Relaxed point defects in TiSn3O8 (Cmmm)

Each is one defect in a periodic cell, named by the atoms that it adds and removes. Nearby atoms may have rearranged, and its site needn't be the most stable one. Unless it was free, the lattice is the bulk crystal's, which may come from another functional.

One interstitial Ti atom (O64Sn24Ti9, charge +3, atomic moments summing to 0.9 μB), loosely relaxed in r2SCAN:
97
Lattice="6.6638 -6.677 -6.2961 6.6638 6.677 -6.2961 6.6638 -6.677 6.2961" pbc="T T T"
O 13.378 -1.286 -11.097
O 11.339 -0.085 -9.475
O 11.988 -3.247 -9.413
Sn 13.371 -0.051 -9.431
O 10.057 -4.614 -7.863
Sn 13.34 -3.35 -7.859
Sn 10.14 0.124 -7.888
O 16.691 -4.597 -7.818
O 13.372 -1.293 -7.782
O 10.037 2.12 -7.827
O 9.784 -2.006 -7.683
Ti 13.365 -6.65 -6.29
O 8.675 -6.592 -6.291
O 11.363 -6.625 -6.291
O 15.313 -6.62 -6.291
Ti 10.153 -3.604 -6.293
O 7.943 -3.539 -6.292
O 14.663 -3.394 -6.29
O 11.989 -3.323 -6.29
Ti 16.598 -3.35 -6.291
Ti 8.33 -1.67 -6.282
O 11.379 -0.017 -6.291
O 8.717 0.2 -6.291
O 7.985 3.253 -6.291
Ti 6.692 6.643 -6.292
O 9.783 -2.001 -4.893
O 6.877 -1.337 -4.894
O 13.372 -7.963 -4.795
Sn 16.672 -6.668 -4.755
O 6.622 -5.461 -4.756
O 13.317 -5.408 -4.763
O 16.691 -4.598 -4.765
O 13.373 -1.293 -4.801
O 10.038 2.122 -4.756
Sn 10.037 -6.703 -4.735
O 10.057 -4.612 -4.72
Sn 6.517 -3.467 -4.692
Sn 13.34 -3.35 -4.721
Sn 10.143 0.129 -4.692
O 6.604 1.273 -4.72
Sn 6.623 3.365 -4.736
Sn 16.611 -9.964 -3.158
O 11.985 -9.93 -3.18
O 8.727 -6.662 -3.163
Sn 13.377 -6.729 -3.157
O 7.915 -3.365 -3.169
O 11.988 -3.246 -3.167
O 4.672 -0.093 -3.168
Sn 13.371 -0.05 -3.152
O 8.745 0.026 -3.169
O 7.933 3.322 -3.163
Sn 9.953 -9.965 -3.135
O 14.579 -10.04 -3.118
O 11.335 -6.77 -3.117
O 15.409 -6.653 -3.117
O 14.597 -3.354 -3.122
O 5.32 -3.256 -3.106
Sn 9.947 -3.288 -3.129
Sn 6.713 -0.05 -3.128
O 11.339 -0.085 -3.105
Sn 13.183 -10.141 -1.593
Sn 9.984 -6.666 -1.563
O 13.266 -5.402 -1.567
Sn 13.287 -3.312 -1.55
O 9.951 -8.722 -1.485
O 6.633 -5.419 -1.521
O 10.008 -4.608 -1.522
Sn 6.654 -3.348 -1.532
O 3.283 -2.053 -1.485
O 9.951 -2.053 -1.491
O 6.707 -1.286 -1.491
O 13.377 -1.286 -1.485
Sn 3.373 -0.028 -1.55
Sn 10.006 0.009 -1.532
O 6.652 1.269 -1.522
O 13.539 -8.011 -1.387
O 11.945 -9.999 0.005
Ti 6.726 -6.666 0.005
O 11.335 -6.693 0.006
O 8.661 -6.622 0.006
Ti 13.171 -6.413 0.003
O 8.01 -3.397 0.005
Ti 9.959 -3.365 0.005
O 11.961 -3.391 0.005
Ti 3.304 -3.305 0.004
O 5.297 -3.324 0.004
O 11.363 -0.015 0.004
O 9.952 -8.723 1.495
O 6.632 -5.418 1.532
O 10.007 -4.608 1.533
Sn 6.652 -3.348 1.541
O 3.283 -2.053 1.495
O 9.953 -2.053 1.501
Sn 9.984 -6.666 1.576
Sn 9.953 -9.966 3.144
O 8.726 -6.662 3.174
O 6.622 -5.459 4.766

One interstitial Sn atom (O64Sn25Ti8, charge +4), loosely relaxed in r2SCAN:
97
Lattice="6.6638 -6.677 -6.2961 6.6638 6.677 -6.2961 6.6638 -6.677 6.2961" pbc="T T T"
O 13.365 -1.282 -11.104
O 11.337 -0.092 -9.484
O 11.998 -3.249 -9.409
Sn 13.361 -0.058 -9.43
O 10.072 -4.632 -7.879
Sn 13.38 -3.348 -7.876
Sn 10.166 0.146 -7.897
O 16.69 -4.598 -7.825
O 13.366 -1.296 -7.777
O 10.041 2.127 -7.832
O 9.856 -2.042 -7.659
O 8.675 -6.591 -6.29
O 11.356 -6.551 -6.29
Ti 13.371 -6.642 -6.292
O 15.311 -6.62 -6.291
Ti 10.28 -3.722 -6.295
O 7.944 -3.586 -6.292
O 12.039 -3.362 -6.291
O 14.677 -3.395 -6.291
Ti 16.603 -3.358 -6.29
Sn 8.331 -1.669 -6.285
O 11.38 0.001 -6.289
O 8.717 0.247 -6.292
O 7.986 3.253 -6.29
Ti 6.684 6.649 -6.289
O 9.854 -2.03 -4.91
O 6.806 -1.307 -4.913
O 13.357 -7.958 -4.804
Sn 16.665 -6.672 -4.754
O 13.341 -5.404 -4.753
O 16.685 -4.599 -4.757
O 13.368 -1.296 -4.805
Sn 10.035 -6.721 -4.734
O 6.617 -5.466 -4.75
O 10.07 -4.628 -4.707
Sn 6.494 -3.486 -4.681
Sn 13.379 -3.35 -4.706
Sn 10.165 0.147 -4.682
O 6.59 1.289 -4.706
O 10.044 2.128 -4.749
Sn 6.625 3.382 -4.735
Sn 16.619 -9.959 -3.165
O 11.987 -9.924 -3.187
O 8.71 -6.672 -3.181
Sn 13.37 -6.732 -3.163
O 7.916 -3.328 -3.185
O 11.999 -3.247 -3.172
O 4.661 -0.092 -3.173
Sn 13.362 -0.058 -3.152
O 8.743 -0.009 -3.184
O 7.949 3.332 -3.181
Sn 9.962 -9.957 -3.134
O 14.579 -9.999 -3.098
O 11.326 -6.767 -3.112
O 15.409 -6.695 -3.097
Sn 9.956 -3.285 -3.125
O 14.613 -3.339 -3.105
O 5.321 -3.249 -3.097
Sn 6.704 -0.054 -3.123
O 11.338 -0.09 -3.096
Sn 13.158 -10.164 -1.601
Sn 9.942 -6.667 -1.582
O 13.252 -5.385 -1.582
O 9.957 -8.719 -1.481
O 6.634 -5.418 -1.528
O 9.987 -4.611 -1.531
Sn 6.657 -3.345 -1.532
Sn 13.289 -3.293 -1.55
O 3.296 -2.059 -1.477
O 9.966 -2.059 -1.481
O 6.693 -1.28 -1.481
O 13.363 -1.281 -1.477
Sn 3.371 -0.048 -1.55
Sn 10.002 0.006 -1.53
O 6.672 1.273 -1.531
O 13.468 -7.976 -1.364
O 11.944 -10.017 0.007
Ti 6.72 -6.658 0.006
O 11.284 -6.653 0.004
O 8.647 -6.621 0.005
Ti 13.043 -6.295 0.002
O 11.967 -3.464 0.006
O 8.012 -3.395 0.004
Ti 9.952 -3.373 0.003
Ti 3.312 -3.312 0.007
O 5.301 -3.333 0.005
O 11.359 -0.006 0.006
O 9.957 -8.72 1.491
O 6.639 -5.417 1.54
O 9.983 -4.612 1.543
Sn 6.658 -3.344 1.541
O 3.295 -2.057 1.488
O 9.967 -2.058 1.491
Sn 9.943 -6.666 1.591
Sn 9.962 -9.958 3.145
O 8.71 -6.678 3.192
O 6.618 -5.467 4.76

One interstitial Sn atom (O64Sn25Ti8, charge +2), loosely relaxed in r2SCAN:
97
Lattice="6.6638 -6.677 -6.2961 6.6638 6.677 -6.2961 6.6638 -6.677 6.2961" pbc="T T T"
O 13.336 -1.234 -11.072
O 11.267 0.116 -9.463
O 12.079 -3.291 -9.437
O 9.87 -1.877 -8.162
O 10.185 -4.739 -7.914
Sn 13.507 -3.232 -7.896
Sn 9.958 0.127 -7.895
O 16.704 -4.591 -7.789
O 13.366 -1.212 -7.846
O 10.016 2.112 -7.771
O 8.613 -6.651 -6.298
O 11.245 -6.671 -6.298
O 15.271 -6.597 -6.297
Ti 19.947 -6.65 -6.298
Ti 11.267 -4.665 -6.29
O 7.852 -3.312 -6.299
O 14.767 -3.339 -6.299
O 12.234 -3.071 -6.297
Sn 9.7 -2.609 -6.298
O 8.686 -0.251 -6.298
O 11.283 -0.132 -6.297
Ti 13.295 0.024 -6.297
O 8.024 3.383 -6.299
O 13.066 -5.287 -4.896
O 13.348 -7.893 -4.776
O 6.621 -5.362 -4.802
O 16.702 -4.591 -4.806
O 6.662 1.306 -4.834
O 10.015 2.112 -4.825
Sn 6.66 3.376 -4.769
Sn 9.874 -6.778 -4.687
Sn 16.651 -6.649 -4.747
O 10.181 -4.741 -4.675
Sn 6.605 -3.304 -4.713
Sn 13.511 -3.23 -4.7
O 6.664 -1.236 -4.746
O 13.371 -1.211 -4.748
Sn 9.957 0.127 -4.7
O 9.865 -1.877 -4.432
Sn 6.62 -6.611 -3.155
Sn 13.266 -6.568 -3.156
O 15.297 -6.455 -3.213
Sn 3.362 -3.352 -3.166
O 12.078 -3.286 -3.159
O 4.591 -0.073 -3.168
O 8.009 3.299 -3.21
Sn 10.025 -10.029 -3.134
O 11.254 -6.751 -3.132
O 8.644 -6.619 -3.105
O 7.962 -3.414 -3.144
Sn 10.026 -3.375 -3.089
O 14.673 -3.381 -3.088
O 5.37 -3.293 -3.107
Sn 6.603 0.108 -3.147
O 11.266 0.114 -3.132
O 8.634 0.222 -3.085
Sn 13.266 -9.981 -1.585
O 13.327 -7.912 -1.555
Sn 3.213 -0.099 -1.611
Sn 9.988 0.028 -1.551
O 9.956 -8.727 -1.533
Sn 9.97 -6.671 -1.536
O 6.582 -5.373 -1.474
O 13.323 -5.371 -1.468
O 10.034 -4.614 -1.476
Sn 6.683 -3.327 -1.537
Sn 13.322 -3.301 -1.531
O 3.303 -2.086 -1.534
O 9.96 -2.031 -1.489
O 6.682 -1.217 -1.525
O 13.334 -1.234 -1.522
O 6.41 1.385 -1.405
Ti 10.047 -9.978 -0.002
O 11.954 -9.922 0
O 8.619 -6.651 -0.002
O 11.34 -6.726 -0.001
Ti 13.256 -6.717 -0.003
Ti 3.337 -3.288 -0.002
O 8.021 -3.297 -0.001
Ti 10.016 -3.279 0.001
O 11.967 -3.268 -0.001
O 5.316 -3.221 -0.001
Ti 6.743 -0.108 -0.005
O 11.318 -0.009 0
O 9.951 -8.727 1.531
Sn 9.968 -6.672 1.533
O 6.582 -5.372 1.472
O 10.033 -4.615 1.473
Sn 6.684 -3.326 1.535
O 3.303 -2.088 1.531
O 9.961 -2.032 1.488
O 8.645 -6.61 3.104
O 7.962 -3.415 3.144
Sn 10.026 -3.378 3.088
O 5.369 -3.293 3.104
Sn 6.62 -6.61 3.153
O 6.616 -5.362 4.8

One interstitial Sn atom (O64Sn25Ti8, charge +3, atomic moments summing to 0.9 μB), loosely relaxed in r2SCAN:
97
Lattice="6.6638 -6.677 -6.2961 6.6638 6.677 -6.2961 6.6638 -6.677 6.2961" pbc="T T T"
O 13.337 -1.222 -11.071
O 12.065 -3.283 -9.432
O 11.248 0.068 -9.438
O 9.932 -1.976 -7.961
Sn 13.458 -3.16 -7.911
Sn 9.94 0.084 -7.861
O 16.663 -4.578 -7.785
O 13.334 -1.175 -7.837
O 10.022 2.106 -7.781
O 10.238 -4.637 -7.697
O 8.594 -6.598 -6.297
O 15.311 -6.624 -6.297
Ti 19.898 -6.649 -6.298
Ti 11.806 -5.078 -6.298
O 7.905 -3.325 -6.297
O 14.672 -3.303 -6.298
O 12.03 -3.14 -6.297
Sn 9.85 -3.046 -6.297
O 11.294 -0.055 -6.297
O 8.617 -0.041 -6.297
O 8.019 3.374 -6.297
O 13.138 -5.306 -4.872
O 10.238 -4.637 -4.898
O 6.594 -5.35 -4.808
O 16.664 -4.578 -4.81
O 6.64 -1.236 -4.77
O 13.335 -1.175 -4.758
O 6.613 1.322 -4.81
O 10.023 2.106 -4.814
Sn 6.664 3.384 -4.766
O 13.378 -7.932 -4.694
Sn 9.827 -6.749 -4.7
Sn 16.643 -6.637 -4.729
Sn 6.608 -3.294 -4.724
Sn 13.458 -3.161 -4.684
Sn 9.94 0.085 -4.734
O 9.932 -1.976 -4.634
O 12.029 -9.974 -3.175
Sn 6.599 -6.588 -3.164
O 11.228 -6.65 -3.178
O 15.298 -6.522 -3.173
O 7.983 -3.413 -3.181
Sn 3.35 -3.34 -3.157
O 12.065 -3.282 -3.162
Sn 6.599 0.082 -3.177
O 11.247 0.069 -3.157
O 7.991 3.312 -3.195
Sn 10.014 -10.017 -3.142
Sn 13.263 -6.595 -3.122
O 8.631 -6.549 -3.113
O 14.655 -3.367 -3.104
O 5.365 -3.297 -3.123
Sn 10.029 -3.349 -3.113
O 4.564 0.027 -3.121
O 8.634 0.154 -3.125
Sn 13.271 -9.971 -1.574
Sn 6.69 -3.332 -1.562
O 6.714 -1.255 -1.605
Sn 3.162 -0.073 -1.599
Sn 9.979 0.041 -1.57
O 9.939 -8.708 -1.532
O 13.303 -7.913 -1.528
Sn 9.966 -6.644 -1.541
O 6.595 -5.355 -1.487
O 13.276 -5.356 -1.488
O 10.015 -4.583 -1.487
Sn 13.328 -3.293 -1.533
O 3.275 -2.068 -1.537
O 9.972 -2.02 -1.521
O 13.337 -1.222 -1.524
O 6.475 1.371 -1.426
Ti 10.03 -9.961 -0.002
O 11.947 -9.927 -0.001
O 11.322 -6.69 -0.002
Ti 13.274 -6.672 -0.001
Ti 6.619 -6.599 -0.001
O 8.609 -6.628 -0.002
Ti 3.349 -3.313 -0.001
Ti 10.019 -3.256 -0.001
O 5.332 -3.205 -0.001
O 8.013 -3.234 -0.001
O 11.966 -3.246 -0.001
Ti 6.812 -0.289 -0.002
O 4.593 -0.194 -0.002
O 11.308 0 -0.002
O 9.939 -8.708 1.529
Sn 9.966 -6.644 1.538
O 6.596 -5.355 1.485
O 10.016 -4.582 1.484
O 3.276 -2.067 1.534
O 9.972 -2.02 1.519
Sn 6.69 -3.332 1.56
O 8.631 -6.547 3.11
Sn 10.029 -3.349 3.111
Sn 6.599 -6.589 3.161
O 7.983 -3.414 3.178
O 6.593 -5.351 4.806

O in place of one Ti atom (O65Sn24Ti7, charge -2), loosely relaxed in r2SCAN:
96
Lattice="6.6638 -6.677 -6.2961 6.6638 6.677 -6.2961 6.6638 -6.677 6.2961" pbc="T T T"
O 13.401 -1.446 -10.737
Sn 10.015 -3.327 -9.447
O 11.283 0 -9.428
Sn 10 3.329 -9.442
Sn 9.99 0.004 -7.862
O 9.973 -4.59 -7.807
O 16.687 -4.633 -7.792
Sn 13.343 -3.325 -7.84
O 10.025 -2.052 -7.812
O 13.335 -1.265 -7.776
O 9.975 2.059 -7.812
O 11.41 -6.651 -6.292
O 15.39 -6.673 -6.29
Ti 13.301 -6.636 -6.294
O 8.031 -3.265 -6.291
Ti 9.972 -3.346 -6.3
O 11.987 -3.339 -6.292
O 14.696 -3.319 -6.282
Ti 6.658 -0.066 -6.278
O 8.631 -0.026 -6.316
O 11.342 0.01 -6.316
Ti 13.325 -0.002 -6.335
O 7.994 3.363 -6.323
O 13.357 -7.932 -4.813
Sn 9.934 -6.677 -4.763
O 13.381 -5.372 -4.782
O 10.002 -4.593 -4.79
O 16.702 -4.633 -4.79
O 10.028 -2.05 -4.786
O 6.642 -1.287 -4.783
O 13.297 -1.229 -4.754
Sn 9.987 0.005 -4.781
O 6.669 1.253 -4.806
O 9.979 2.059 -4.824
Sn 16.721 -6.694 -4.746
Sn 6.662 -3.379 -4.74
Sn 13.335 -3.294 -4.744
Sn 6.683 3.321 -4.708
O 6.612 -5.313 -4.634
O 12.03 -9.936 -3.185
O 14.658 -9.877 -3.196
O 11.298 -6.681 -3.18
Sn 13.331 -6.688 -3.171
O 15.367 -6.685 -3.172
Sn 6.686 -6.639 -3.2
O 12.031 -3.398 -3.157
Sn 9.995 -3.337 -3.158
O 8.663 -0.018 -3.194
O 11.247 0.069 -3.195
Sn 10.01 3.303 -3.154
O 8.736 -6.625 -3.105
O 14.613 -3.28 -3.117
O 5.356 -3.223 -3.121
O 7.978 -3.25 -3.126
O 4.601 0.018 -3.13
Sn 6.631 0.011 -3.144
O 5.361 3.173 -3.105
O 7.998 3.163 -3.099
Sn 13.353 -10.018 -1.571
Sn 10.02 -6.689 -1.554
Sn 6.664 -3.317 -1.554
O 12.926 -1.311 -1.613
Sn 9.943 -0.016 -1.619
O 9.994 -8.754 -1.522
O 13.314 -7.954 -1.521
O 6.666 -5.379 -1.487
O 13.327 -5.444 -1.52
O 10.018 -4.616 -1.509
Sn 13.293 -3.422 -1.535
O 3.351 -2.074 -1.515
O 10.028 -2.069 -1.52
O 6.7 -1.251 -1.503
Sn 3.277 0.015 -1.526
O 6.709 1.275 -1.495
O 12.751 -0.719 -0.284
O 11.417 -0.007 -0.149
Ti 10.04 -10.015 -0.012
O 11.976 -9.964 -0.017
O 8.653 -6.693 -0.007
O 11.342 -6.692 0.013
Ti 10.007 -3.36 -0.005
O 11.973 -3.417 0.023
Ti 3.318 -3.282 -0.006
O 5.308 -3.3 -0.009
O 8.037 -3.303 -0.013
O 2.049 -0.051 -0.003
O 9.994 -8.757 1.51
O 6.681 -5.349 1.45
O 9.955 -4.624 1.511
Sn 6.673 -3.306 1.533
O 3.331 -2.087 1.522
O 10.082 -2.066 1.492
Sn 9.971 -6.694 1.558
O 8.679 -6.757 3.14
Sn 6.638 -6.541 3.134
O 6.736 -5.277 4.596

O in place of one Ti atom (O65Sn24Ti7, charge -4), loosely relaxed in r2SCAN:
96
Lattice="6.6638 -6.677 -6.2961 6.6638 6.677 -6.2961 6.6638 -6.677 6.2961" pbc="T T T"
O 13.457 -1.385 -10.901
Sn 13.325 -0.006 -9.521
O 11.26 -0.148 -9.4
O 9.989 -4.656 -7.881
O 16.666 -4.58 -7.82
Sn 13.283 -3.338 -7.841
O 9.941 -2.128 -7.769
O 13.332 -1.283 -7.79
Sn 9.981 -0.087 -7.845
O 10.016 2.005 -7.822
O 15.254 -6.642 -6.296
Ti 9.87 -3.616 -6.256
O 11.927 -3.386 -6.306
O 14.644 -3.376 -6.294
O 7.971 -3.274 -6.286
Ti 16.649 -3.339 -6.308
Ti 6.668 0.005 -6.292
O 8.63 0.018 -6.296
O 11.321 -0.023 -6.295
Ti 13.298 -0.014 -6.288
O 8.018 3.24 -6.307
Ti 9.956 3.294 -6.326
O 8.708 -5.755 -5.865
O 13.311 -7.955 -4.806
Sn 16.74 -6.676 -4.765
O 13.271 -5.416 -4.789
O 16.661 -4.606 -4.799
O 9.947 -2.08 -4.794
O 6.677 -1.269 -4.79
O 13.315 -1.284 -4.809
O 6.653 1.269 -4.789
O 10.003 2.048 -4.789
Sn 10.036 -6.685 -4.69
Sn 6.614 -3.352 -4.729
Sn 13.271 -3.34 -4.747
Sn 9.979 -0.04 -4.743
Sn 6.662 3.362 -4.737
O 10.175 -4.563 -4.623
O 6.341 -5.252 -4.505
O 14.609 -9.925 -3.179
O 11.975 -9.833 -3.203
Sn 13.345 -6.685 -3.161
O 15.368 -6.678 -3.178
O 14.625 -3.483 -3.191
Sn 16.639 -3.374 -3.167
O 4.647 -0.034 -3.189
O 11.263 -0.041 -3.191
Sn 9.963 3.354 -3.166
Sn 16.637 -9.989 -3.143
O 11.317 -6.733 -3.11
O 8.723 -6.63 -3.107
O 12.015 -3.432 -3.142
O 7.954 -3.282 -3.126
Sn 9.993 -3.252 -3.108
O 5.318 -3.129 -3.105
Sn 6.68 -0.008 -3.141
O 8.702 0.006 -3.115
O 7.952 3.179 -3.109
O 5.336 3.264 -3.14
O 13.258 -1.422 -1.733
Sn 13.28 -10.009 -1.571
Sn 6.643 -3.359 -1.556
Sn 13.324 -3.34 -1.562
Sn 3.355 -0.06 -1.62
O 9.93 -8.723 -1.517
O 13.347 -7.943 -1.509
Sn 9.98 -6.656 -1.54
O 6.623 -5.411 -1.494
O 13.318 -5.419 -1.508
O 9.991 -4.599 -1.491
O 3.301 -2.131 -1.529
O 9.962 -2.051 -1.472
O 6.655 -1.279 -1.497
Sn 10.076 0.026 -1.528
O 6.6 1.262 -1.511
O 1.719 -0.185 -0.487
O 11.928 -9.911 -0.006
O 8.631 -6.658 -0.008
O 11.344 -6.686 -0.008
O 11.961 -3.389 0.011
O 5.284 -3.329 -0.001
O 7.993 -3.346 -0.003
Ti 10.015 -3.336 0.017
O 4.631 -0.035 -0.01
Ti 6.698 -0.006 -0.004
O 11.287 -0.024 0.002
O 9.948 -8.741 1.495
Sn 9.985 -6.68 1.52
O 6.633 -5.409 1.498
O 9.981 -4.617 1.515
Sn 6.644 -3.356 1.546
O 3.242 -2.053 1.478
O 9.962 -2.079 1.505
O 8.718 -6.695 3.065
Sn 6.67 -6.675 3.242
O 6.503 -5.248 4.557

O in place of one Ti atom (O65Sn24Ti7, charge -1, atomic moments summing to 0.9 μB), loosely relaxed in r2SCAN:
96
Lattice="6.6638 -6.677 -6.2961 6.6638 6.677 -6.2961 6.6638 -6.677 6.2961" pbc="T T T"
O 13.333 -1.429 -10.868
Sn 10.012 -3.324 -9.445
O 11.275 -0.02 -9.427
O 9.991 -4.593 -7.814
O 16.691 -4.641 -7.806
Sn 13.339 -3.326 -7.831
O 10.016 -2.056 -7.805
O 13.328 -1.261 -7.819
Sn 9.988 -0.001 -7.844
O 9.985 2.054 -7.811
O 15.411 -6.665 -6.289
O 11.409 -6.648 -6.294
Ti 13.29 -6.627 -6.295
Ti 9.975 -3.355 -6.299
O 8.028 -3.294 -6.295
O 11.988 -3.335 -6.286
O 14.695 -3.319 -6.284
Ti 6.654 -0.09 -6.28
O 8.625 -0.02 -6.308
O 11.348 0.004 -6.31
O 8.004 3.338 -6.311
O 13.367 -7.926 -4.815
Sn 9.934 -6.676 -4.768
O 13.376 -5.369 -4.772
O 10.018 -4.595 -4.777
O 16.696 -4.635 -4.781
O 10.017 -2.054 -4.791
O 6.641 -1.303 -4.787
O 13.309 -1.232 -4.766
Sn 9.989 -0.002 -4.779
O 6.657 1.234 -4.794
O 9.99 2.053 -4.807
Sn 16.67 -6.688 -4.71
O 6.603 -5.338 -4.658
Sn 6.664 -3.397 -4.741
Sn 13.339 -3.293 -4.739
Sn 6.679 3.275 -4.724
O 12.035 -9.936 -3.184
O 14.652 -9.905 -3.189
O 11.285 -6.685 -3.18
Sn 13.315 -6.693 -3.167
Sn 6.671 -6.637 -3.208
Sn 9.999 -3.327 -3.155
O 8.664 -0.015 -3.197
O 11.261 0.018 -3.185
Sn 10.014 3.312 -3.156
O 8.714 -6.675 -3.12
O 15.35 -6.685 -3.142
Sn 3.341 -3.346 -3.14
O 7.977 -3.267 -3.13
O 12.045 -3.322 -3.129
O 14.615 -3.265 -3.106
O 5.362 -3.234 -3.122
O 4.598 0.007 -3.13
Sn 6.628 -0.013 -3.142
O 5.371 3.223 -3.118
O 7.985 3.251 -3.118
Sn 13.349 -10.025 -1.568
Sn 10.008 -6.69 -1.558
Sn 6.669 -3.317 -1.554
Sn 9.939 -0.016 -1.623
O 9.999 -8.759 -1.516
O 13.31 -7.964 -1.518
O 13.312 -5.455 -1.52
O 6.665 -5.381 -1.496
O 10.015 -4.615 -1.512
Sn 13.313 -3.443 -1.522
O 3.349 -2.074 -1.506
O 10.014 -2.064 -1.518
O 6.706 -1.252 -1.494
O 13 -1.25 -1.481
Sn 3.277 0.011 -1.528
O 6.715 1.278 -1.507
O 12.847 -0.469 -0.287
Ti 6.66 -6.67 -0.055
O 11.429 -0.104 -0.11
Ti 10.037 -10.011 -0.008
O 11.976 -9.992 -0.017
O 8.648 -6.692 -0.01
O 11.338 -6.695 0.007
Ti 9.995 -3.362 -0.005
O 11.976 -3.387 0.015
Ti 3.341 -3.294 -0.004
O 5.315 -3.303 -0.009
O 8.036 -3.31 -0.012
O 2.042 -0.03 -0.006
O 6.675 -5.347 1.436
O 9.997 -8.761 1.508
O 9.969 -4.62 1.508
Sn 6.675 -3.3 1.533
O 3.336 -2.086 1.513
O 10.058 -2.059 1.498
Sn 9.975 -6.694 1.553
O 8.677 -6.756 3.135
Sn 6.644 -6.548 3.095
O 6.711 -5.296 4.582

O in place of one Ti atom (O65Sn24Ti7, charge -3, atomic moments summing to 0.9 μB), loosely relaxed in r2SCAN:
96
Lattice="6.6638 -6.677 -6.2961 6.6638 6.677 -6.2961 6.6638 -6.677 6.2961" pbc="T T T"
O 13.351 -1.397 -10.885
Sn 16.636 -3.329 -9.451
Sn 13.323 -0.006 -9.514
O 11.264 -0.027 -9.408
Sn 9.985 -0.016 -7.851
O 9.928 -4.64 -7.802
O 16.659 -4.59 -7.813
Sn 13.307 -3.333 -7.839
O 9.985 -2.081 -7.797
O 13.316 -1.278 -7.791
O 9.989 2.049 -7.81
Ti 9.946 -3.365 -6.278
O 11.944 -3.352 -6.299
O 14.662 -3.363 -6.296
Ti 16.672 -3.354 -6.307
O 8.008 -3.279 -6.284
Ti 6.669 -0.001 -6.297
O 8.639 -0.001 -6.297
O 11.324 -0.003 -6.297
Ti 13.307 -0.002 -6.297
O 8.009 3.275 -6.311
Ti 9.946 3.357 -6.316
O 8.405 -6.123 -5.862
O 13.272 -7.949 -4.802
Sn 16.727 -6.685 -4.767
O 13.273 -5.41 -4.797
O 16.652 -4.607 -4.799
Sn 13.306 -3.331 -4.751
O 9.988 -2.053 -4.782
O 6.67 -1.264 -4.786
O 13.312 -1.276 -4.802
O 6.673 1.27 -4.793
O 9.988 2.076 -4.798
Sn 10.015 -6.668 -4.666
O 10.014 -4.587 -4.747
Sn 6.641 -3.337 -4.734
Sn 9.985 0.011 -4.744
Sn 6.647 3.35 -4.734
O 6.535 -5.271 -4.572
O 11.992 -9.895 -3.184
O 14.619 -9.889 -3.184
Sn 13.345 -6.686 -3.157
O 15.367 -6.681 -3.18
O 12 -3.461 -3.177
O 14.622 -3.449 -3.18
Sn 16.646 -3.364 -3.17
O 4.65 0.006 -3.189
O 11.264 0.02 -3.187
O 8.719 -6.652 -3.088
O 11.314 -6.687 -3.109
Sn 9.982 -3.316 -3.128
O 5.335 -3.217 -3.122
O 7.958 -3.236 -3.119
Sn 6.681 0.005 -3.141
O 8.704 0.005 -3.118
O 5.329 3.219 -3.115
O 7.955 3.201 -3.113
O 13.209 -1.409 -1.728
Sn 13.308 -10.029 -1.564
Sn 13.305 -3.343 -1.565
O 3.348 -2.093 -1.551
Sn 3.354 -0.014 -1.631
O 9.959 -8.729 -1.513
O 13.338 -7.95 -1.507
Sn 9.988 -6.67 -1.527
O 6.644 -5.404 -1.496
O 13.331 -5.416 -1.511
O 9.976 -4.615 -1.499
Sn 6.64 -3.349 -1.548
O 9.986 -2.072 -1.499
O 6.61 -1.27 -1.502
Sn 10.064 0.007 -1.531
O 6.603 1.269 -1.496
O 1.745 -0.553 -0.432
O 11.953 -9.943 -0.005
O 8.633 -6.676 -0.001
O 11.35 -6.68 -0.001
O 11.955 -3.408 0.004
O 5.281 -3.326 0.002
O 7.999 -3.32 -0.003
Ti 10.008 -3.322 0.009
O 4.567 -0.002 0
Ti 6.689 -0.001 -0.001
O 8.576 0.001 -0.002
O 11.276 -0.005 -0.001
O 9.971 -8.741 1.498
Sn 9.988 -6.685 1.526
O 6.65 -5.401 1.495
O 9.964 -4.627 1.51
Sn 6.644 -3.347 1.542
O 9.992 -2.089 1.516
O 3.262 -2.041 1.507
O 8.719 -6.696 3.088
Sn 6.659 -6.67 3.216
Sn 9.972 -3.352 3.152
O 6.674 -5.283 4.591
